Relaxed structures from a DFT study of interstitial H in amorphous In-Ga-Zn oxide (In:Ga:Zn = 2:1:1)

They can include metastable forms and reference structures, such as a clean host or a free molecule. Learned potentials proposed many of the starting structures, and made any amorphous part.

A periodic cell (Ga18HIn36O99Zn18, charge -1), relaxed in r2SCAN:
172
Lattice="12.9428 0 0 0 12.9428 0 0 0 12.9428" pbc="T T T"
O 7.022 8.879 0.142
O 8.718 11.676 0.067
O 1.806 2.655 0.216
O 9.136 4.072 0.15
In 12.416 9.239 0.444
O 2.415 12.532 0.462
O 10.061 1.061 0.623
Zn 5.516 10.07 0.707
In 3.607 1.338 0.828
O 12.218 3.009 0.912
In 1.354 6.368 0.918
Zn 7.01 7.132 0.885
Zn 8.489 9.894 0.995
In 4.942 4.925 1.11
O 3.68 9.527 1.25
O 11.19 11.372 1.312
O 6.048 11.761 1.399
Zn 2.636 11.178 1.798
Ga 8.727 4.569 1.934
O 12.57 7.672 1.868
Zn 9.402 12.367 1.945
In 7.066 2.041 1.998
Ga 0.884 2.91 1.957
O 0.832 10.311 2.009
O 10.691 5.242 2.085
O 5.457 6.857 2.052
In 10.801 2.137 2.199
O 6.688 4.15 2.23
In 10.178 7.385 2.232
O 0.971 4.749 2.29
O 8.193 6.34 2.297
O 5.058 1.67 2.391
Ga 12.413 11.53 2.635
O 2.372 2.038 2.734
O 8.969 2.933 2.807
O 3.741 4.694 2.787
O 2.302 7.074 2.823
O 8.435 10.62 2.829
O 7.805 0.302 2.913
In 4.148 8.196 2.981
Ga 6.748 11.582 3.08
O 0.339 0.083 3.176
Zn 12.089 4.724 3.332
In 0.933 8.654 3.257
O 10.55 0.404 3.418
O 5.488 9.832 3.435
O 3.104 12.117 3.427
O 12.41 2.766 3.491
Ga 2.154 5.329 3.601
In 6.457 5.811 3.679
Ga 2.023 0.577 3.817
In 4.279 3.005 3.798
O 11.704 10.486 3.964
O 10.136 7.747 4.367
In 9.65 9.995 4.487
In 8.852 0.946 4.641
O 0.114 5.734 4.648
O 2.807 9.239 4.567
O 5.061 7.162 4.697
In 12.136 0.991 4.814
In 4.156 10.966 4.833
O 6.056 12.088 4.766
Zn 6.208 8.718 4.926
O 5.455 4.403 5.074
O 2.591 4.462 5.146
O 0.249 8.574 5.142
Zn 11.748 7.246 5.195
O 7.269 2.239 5.276
O 7.903 5.529 5.255
O 1.29 1.345 5.409
O 4.067 1.751 5.427
Zn 5.826 0.941 5.518
O 7.953 9.152 5.485
O 8.834 11.94 5.579
Zn 8.74 7.264 5.66
Ga 12.469 10.33 5.737
O 10.422 1.717 5.811
Ga 7.073 3.968 5.933
O 12.562 12.193 6.078
In 4.14 5.792 6.187
Ga 2.08 8.647 6.236
O 5.397 9.911 6.328
Ga 0.664 5.651 6.431
O 10.795 9.86 6.378
O 3.08 11.933 6.373
In 2.486 2.788 6.479
O 2.176 6.777 6.468
In 7.171 11.018 6.614
Zn 1.347 12.684 6.672
O 12.104 6.675 7.034
Zn 10.205 11.569 6.99
O 0.831 9.823 7.114
O 5.929 12.901 7.376
O 0.906 4.162 7.533
O 5.348 6.931 7.506
Ga 9.973 1.689 7.579
O 3.69 4.195 7.636
O 8.901 7.498 7.591
O 3.216 8.974 7.748
Ga 4.063 12.775 7.674
O 6.872 4.346 7.758
Ga 5.018 8.768 7.788
O 2.682 1.172 7.947
Zn 12.629 8.327 7.922
O 8.178 1.803 8.049
O 10.423 0.028 8.213
O 8.67 10.793 8.169
O 10.429 3.304 8.263
In 7.235 6.454 8.354
Zn 10.592 6.445 8.649
Ga 9.178 9.072 8.594
Zn 5.225 3.642 8.672
Ga 6.829 0.848 8.826
Zn 2.289 4.82 8.845
O 6.444 9.207 8.791
O 12.928 1.667 8.94
Zn 8.543 3.649 8.89
O 10.962 8.602 8.983
In 2.112 10.305 8.953
O 3.889 11.55 8.992
In 12.215 3.713 9.195
O 0.395 11.529 9.33
O 5.427 1.857 9.42
O 8.973 5.533 9.39
Ga 1.749 1.501 9.516
O 12.178 5.739 9.576
O 0.857 8.597 9.553
In 11.867 0.055 9.707
Zn 9.068 12.13 9.771
O 7.308 12.741 10.25
O 1.53 3.2 10.331
O 6.642 6.725 10.312
In 12.246 9.9 10.278
O 2.454 5.9 10.356
O 8.681 8.742 10.391
O 4.665 4.223 10.5
O 10.647 11.218 10.579
O 7.754 3.345 10.731
O 2.338 0.415 10.819
O 10.062 0.75 10.796
In 0.551 6.845 10.796
In 6.555 8.991 10.855
In 4.151 12.112 10.943
In 4.716 6.229 11.086
O 11.307 3.383 11.23
O 4.54 8.252 11.184
O 2.539 10.713 11.172
In 5.838 2.53 11.443
In 8.043 5.375 11.374
Ga 10.018 8.029 11.434
O 11.861 8.147 11.537
O 5.663 10.806 11.718
O 12.714 0.386 11.763
In 2.791 4.071 11.792
In 9.238 2.252 11.945
Ga 1.31 12.131 11.907
In 0.055 2.419 12
O 4.959 0.627 12.148
O 12.938 10.781 12.128
O 9.682 6.432 12.208
In 3.026 9.036 12.249
H 9.88 10.152 12.179
O 0.203 5.402 12.399
In 10.81 12.367 12.43
In 6.884 12.501 12.454
O 6.331 5.679 12.633
O 1.315 8.04 12.595
In 11.15 4.904 12.816
O 10.03 9.387 12.774
O 7.315 1.67 12.87
O 4.448 3.166 12.938
O 3.292 5.787 12.939

A periodic cell (Ga18HIn36O99Zn18, charge -1), relaxed in HSE06:
172
Lattice="12.9428 0 0 0 12.9428 0 0 0 12.9428" pbc="T T T"
O 9.15 4.074 0.136
O 8.703 11.712 0.082
O 1.806 2.656 0.194
O 7.034 8.887 0.162
In 12.453 9.169 0.443
O 2.427 12.525 0.45
O 10.048 1.098 0.627
Zn 5.528 10.075 0.73
In 3.609 1.336 0.808
O 12.232 2.995 0.912
In 1.362 6.359 0.91
Zn 7.004 7.13 0.89
Zn 8.538 9.91 0.981
In 4.96 4.903 1.087
O 3.68 9.522 1.253
O 11.17 11.441 1.326
O 6.056 11.769 1.411
Zn 2.622 11.174 1.8
Ga 0.888 2.914 1.948
Ga 8.759 4.584 1.917
O 12.698 7.643 1.861
In 7.083 2.049 1.978
O 5.451 6.83 2.049
O 0.822 10.294 2.036
Zn 9.407 12.388 1.969
O 10.696 5.263 2.057
In 10.801 2.158 2.197
O 6.674 4.133 2.22
In 10.133 7.435 2.218
O 0.998 4.748 2.298
O 8.175 6.317 2.305
O 5.073 1.659 2.357
Ga 12.407 11.515 2.629
O 2.375 2.024 2.698
O 8.973 2.958 2.788
O 3.778 4.634 2.762
O 2.356 7.053 2.825
O 8.439 10.646 2.839
O 7.806 0.338 2.934
In 4.173 8.184 2.978
Ga 6.772 11.616 3.081
O 0.322 0.076 3.17
Zn 12.096 4.739 3.319
In 0.988 8.629 3.264
O 10.536 0.459 3.434
O 5.467 9.821 3.441
O 3.084 12.109 3.434
O 12.41 2.771 3.48
Ga 2.23 5.304 3.556
In 6.456 5.787 3.663
Ga 2.005 0.578 3.781
In 4.332 2.972 3.776
O 11.66 10.536 3.977
O 10.119 7.763 4.381
In 9.648 9.988 4.487
O 2.817 9.227 4.578
In 8.86 0.959 4.663
O 0.037 5.749 4.674
O 5.079 7.145 4.684
In 12.138 1 4.803
In 4.158 10.962 4.819
O 6.052 12.083 4.76
Zn 6.192 8.724 4.937
O 5.452 4.401 5.062
O 2.589 4.505 5.141
O 0.245 8.617 5.118
Zn 11.744 7.274 5.197
O 7.28 2.241 5.296
O 7.885 5.536 5.251
O 1.307 1.376 5.371
O 4.09 1.784 5.426
Zn 5.835 0.935 5.54
O 7.943 9.175 5.472
O 8.815 11.96 5.597
Zn 8.73 7.274 5.665
Ga 12.466 10.36 5.724
O 10.438 1.691 5.839
Ga 7.065 3.977 5.925
O 12.607 12.214 6.052
In 4.132 5.804 6.178
Ga 2.07 8.658 6.246
O 5.4 9.917 6.343
Ga 0.645 5.669 6.426
O 10.807 9.877 6.382
O 3.11 11.946 6.351
In 2.497 2.812 6.452
O 2.162 6.792 6.468
In 7.172 11.014 6.595
Zn 1.388 12.723 6.622
O 12.096 6.707 7.049
Zn 10.167 11.555 7.01
O 0.822 9.83 7.115
O 5.918 12.902 7.389
O 0.906 4.17 7.511
O 5.342 6.942 7.487
Ga 9.986 1.667 7.602
O 3.689 4.204 7.619
O 8.838 7.519 7.595
O 6.869 4.343 7.748
Ga 4.056 12.768 7.68
Ga 5.006 8.773 7.798
O 3.205 8.99 7.76
O 2.672 1.18 7.929
Zn 12.582 8.373 7.925
O 8.191 1.782 8.065
O 10.435 0.007 8.238
O 8.639 10.777 8.175
O 10.44 3.279 8.282
In 7.215 6.439 8.347
Ga 9.13 9.059 8.626
Zn 5.216 3.647 8.668
Zn 10.604 6.439 8.662
Ga 6.83 0.843 8.832
Zn 2.279 4.807 8.839
O 6.396 9.205 8.84
Zn 8.546 3.641 8.883
O 12.92 1.657 8.986
O 10.919 8.598 9.018
In 2.08 10.294 8.965
O 3.839 11.567 9.004
In 12.215 3.698 9.209
O 5.442 1.867 9.421
O 8.966 5.53 9.362
O 0.371 11.499 9.384
Ga 1.753 1.491 9.511
O 12.198 5.716 9.572
O 0.823 8.598 9.557
In 11.868 0.04 9.736
Zn 9.073 12.136 9.784
O 1.557 3.188 10.319
O 6.624 6.693 10.295
In 12.232 9.886 10.323
O 7.312 12.745 10.256
O 2.453 5.89 10.354
O 8.649 8.727 10.417
O 4.664 4.221 10.501
O 10.645 11.22 10.618
O 7.757 3.346 10.736
O 2.315 0.39 10.811
O 10.068 0.761 10.814
In 0.556 6.832 10.786
In 6.539 8.983 10.883
In 4.131 12.095 10.953
In 4.716 6.212 11.095
O 11.343 3.38 11.237
O 2.542 10.69 11.178
In 8.037 5.376 11.346
O 4.561 8.22 11.256
In 5.838 2.52 11.433
Ga 10.011 8.031 11.448
O 11.861 8.12 11.547
O 5.65 10.806 11.728
O 12.704 0.363 11.786
In 2.795 4.058 11.78
Ga 1.299 12.108 11.911
In 9.224 2.254 11.952
In 0.055 2.391 12.008
O 4.952 0.616 12.129
H 9.939 10.171 12.083
O 9.681 6.409 12.153
O 0.014 10.736 12.166
In 3.036 9.034 12.261
O 0.19 5.421 12.407
In 10.777 12.392 12.452
In 6.869 12.498 12.455
O 6.342 5.676 12.624
O 1.349 8.01 12.56
O 10.055 9.439 12.719
In 11.152 4.909 12.804
O 7.302 1.668 12.859
O 4.451 3.15 12.915
O 3.294 5.748 12.941
